Relaxed crystal structures

Sc2Te2S (R-3m), relaxed in r2SCAN:
{"group": "R-3m", "cell": {"a": 3.944, "c": 30.076}, "sites": [["Sc", "6c", 0, 0, 0.3864], ["Te", "6c", 0, 0, 0.2252], ["S", "3a", 0, 0, 0]]}

Y2Te2S (R-3m), relaxed in r2SCAN:
{"group": "R-3m", "cell": {"a": 4.209, "c": 30.912}, "sites": [["Y", "6c", 0, 0, 0.3886], ["Te", "6c", 0, 0, 0.2237], ["S", "3a", 0, 0, 0]]}

Y2Te2Se (R-3m), relaxed in r2SCAN:
{"group": "R-3m", "cell": {"a": 4.278, "c": 31.406}, "sites": [["Y", "6c", 0, 0, 0.3912], ["Te", "6c", 0, 0, 0.2234], ["Se", "3a", 0, 0, 0]]}

Tm2Te2Se (R-3m), relaxed in r2SCAN:
{"group": "R-3m", "cell": {"a": 4.204, "c": 31.244}, "sites": [["Tm", "6c", 0, 0, 0.3907], ["Te", "6c", 0, 0, 0.2241], ["Se", "3a", 0, 0, 0]]}

Gd2Te2Se (R-3m), relaxed in r2SCAN:
{"group": "R-3m", "cell": {"a": 4.327, "c": 31.484}, "sites": [["Gd", "6c", 0, 0, 0.3912], ["Te", "6c", 0, 0, 0.2233], ["Se", "3a", 0, 0, 0]]}

Sc2Te3 (R-3m), relaxed in r2SCAN:
{"group": "R-3m", "cell": {"a": 4.15, "c": 31.274}, "sites": [["Sc", "6c", 0, 0, 0.3944], ["Te", "6c", 0, 0, 0.2236], ["Te", "3a", 0, 0, 0]]}

Sc2Te3 (R-3m), relaxed in r2SCANh:
{"group": "R-3m", "cell": {"a": 4.148, "c": 31.285}, "sites": [["Sc", "6c", 0, 0, 0.3944], ["Te", "6c", 0, 0, 0.2239], ["Te", "3a", 0, 0, 0]]}

Sc2Te2Se (R-3m), relaxed in r2SCAN:
{"group": "R-3m", "cell": {"a": 4.02, "c": 30.53}, "sites": [["Sc", "6c", 0, 0, 0.3894], ["Te", "6c", 0, 0, 0.2247], ["Se", "3a", 0, 0, 0]]}

Hf2SiSe2 (R-3m), relaxed in r2SCAN:
{"group": "R-3m", "cell": {"a": 3.742, "c": 28.683}, "sites": [["Hf", "6c", 0, 0, 0.3894], ["Se", "6c", 0, 0, 0.2231], ["Si", "3a", 0, 0, 0]]}

Y2TeSe2 (R-3m), relaxed in r2SCAN:
{"group": "R-3m", "cell": {"a": 4.257, "c": 30.47}, "sites": [["Y", "6c", 0, 0, 0.4014], ["Se", "6c", 0, 0, 0.2237], ["Te", "3a", 0, 0, 0]]}

Sc2TeSe2 (R-3m), relaxed in r2SCAN:
{"group": "R-3m", "cell": {"a": 3.996, "c": 29.675}, "sites": [["Sc", "6c", 0, 0, 0.4003], ["Se", "6c", 0, 0, 0.2245], ["Te", "3a", 0, 0, 0]]}

Sc2TeS2 (R-3m), relaxed in r2SCAN:
{"group": "R-3m", "cell": {"a": 3.909, "c": 28.817}, "sites": [["Sc", "6c", 0, 0, 0.4037], ["S", "6c", 0, 0, 0.2256], ["Te", "3a", 0, 0, 0]]}

Sc2Te2Se (Immm), relaxed in r2SCAN:
{"group": "Immm", "cell": {"a": 3.941, "b": 5.86, "c": 12.177}, "sites": [["Sc", "4i", 0, 0, 0.1544], ["Se", "2b", 0, 0.5, 0.5], ["Te", "4j", 0.5, 0, 0.3288]]}

Sc2Te2Se (Fddd), relaxed in r2SCAN:
{"group": "Fddd", "origin": 2, "cell": {"a": 8.391, "b": 10.952, "c": 24.535}, "sites": [["Sc", "16g", 0.125, 0.125, 0.0463], ["Sc", "16g", 0.125, 0.125, 0.3759], ["Se", "16e", 0.3486, 0.125, 0.125], ["Te", "32h", 0.1187, 0.3888, 0.2074]]}
